Relaxed structures: Pmc21 AlInN2(110) [wurtzite (10-10)] on P-3m1 SrZn2As2(10-11)

2 cells of AlInN2(110) on 2 of SrZn2As2(10-11), with [1-1-1] along [2-1-1-3]; the film is strained by +0.0% and −4.3% in the plane and +1.7% along its normal. The learned potential PET-MAD placed the film on the substrate, for up to three pairs of terminations. DFT then relaxed up to 6 Å on each side of the interface, with the rest of the substrate held and the rest of the film rigid, and the same atoms of each slab alone.

The strained slab of Pmc21 AlInN2(110) [wurtzite (10-10)] alone (28 Al, 28 In and 56 N atoms), relaxed in r2SCAN+rVV10:
112
Lattice="2.1011 8.1093 0 -8.4045 0 0 0 0 32" pbc="T T F"
N -1.438 0.372 6.816
In -5.961 1.126 6.827
N -7.168 2.796 6.843
N -4.589 4.426 6.816
In -0.71 5.183 6.827
N -1.918 6.853 6.844
Al -3.412 3.178 7.185
Al 1.84 7.232 7.185
Al -3.013 0.045 7.686
N -4.088 1.565 7.656
In -0.481 1.986 7.712
Al -6.164 4.099 7.685
N 1.164 5.619 7.655
In -3.634 6.04 7.713
N -1.794 3.674 7.9
N -4.946 7.728 7.9
N -5.877 3.811 9.631
N -0.623 7.865 9.631
In -4.649 2.041 9.7
In 0.604 6.095 9.699
Al -7.32 0.035 9.775
N -0.164 1.394 9.782
Al -2.067 4.089 9.776
N -3.315 5.449 9.783
Al -1.768 1.058 10.644
N -2.816 2.591 10.576
Al -4.92 5.112 10.644
N -5.968 6.646 10.576
In -7.57 3.004 10.691
In -2.317 7.059 10.691
N -5.807 0.606 10.775
N -0.554 4.661 10.775
N -1.465 0.748 12.523
N -4.617 4.803 12.523
Al -6.04 1.005 12.635
In -3.358 3.053 12.573
Al -0.788 5.059 12.635
In -6.51 7.107 12.573
N -7.274 2.383 12.706
N -2.021 6.438 12.706
N -1.532 3.591 13.488
N -4.683 7.645 13.488
Al -0.498 2.055 13.553
In -6.295 4.009 13.62
Al -3.65 6.11 13.553
In -1.042 8.064 13.62
N -4.529 1.601 13.665
N 0.724 5.655 13.665
N -0.175 1.744 15.428
N -3.326 5.799 15.428
Al -4.75 2.001 15.539
In -2.068 4.048 15.478
Al 0.503 6.056 15.539
In -5.22 8.103 15.478
N -5.984 3.379 15.611
N -0.731 7.434 15.611
N -5.494 0.532 16.392
N -0.241 4.587 16.392
In -1.853 0.95 16.525
Al -7.612 3.051 16.457
In -5.004 5.005 16.525
Al -2.36 7.106 16.457
N -3.239 2.597 16.57
N -6.39 6.651 16.57
N -7.289 2.74 18.333
N -2.036 6.795 18.333
In -6.03 0.99 18.383
Al -3.46 2.997 18.444
In -0.778 5.045 18.383
Al 1.793 7.051 18.444
N -1.542 0.321 18.515
N -4.694 4.375 18.515
N -4.204 1.528 19.297
N 1.049 5.583 19.297
In -0.563 1.946 19.43
Al -6.322 4.047 19.362
In -3.714 6.001 19.43
Al -1.069 8.102 19.362
N -1.948 3.593 19.475
N -5.1 7.647 19.475
N -5.986 3.71 21.224
N -0.733 7.765 21.224
In -4.728 1.96 21.307
Al -2.181 3.974 21.349
In 0.525 6.015 21.307
Al -5.333 8.029 21.349
N -0.255 1.317 21.422
N -3.406 5.372 21.422
Al -1.898 0.974 22.218
N -2.917 2.511 22.218
Al -5.049 5.028 22.218
N -6.069 6.566 22.218
In 0.738 2.954 22.289
In -2.414 7.008 22.289
N -5.931 0.525 22.361
N -0.678 4.58 22.361
N -1.558 0.597 24.097
N -4.709 4.652 24.097
Al -6.141 0.874 24.298
N -7.356 2.286 24.341
In -3.403 2.961 24.281
Al -0.889 4.928 24.298
N -2.103 6.341 24.341
In -6.555 7.016 24.281
Al -0.677 2.039 24.807
Al -3.829 6.094 24.807
N -4.623 1.509 25.15
N -1.603 3.486 25.164
In -6.449 3.986 25.151
N 0.63 5.563 25.15
N -4.755 7.54 25.164
In -1.197 8.041 25.151
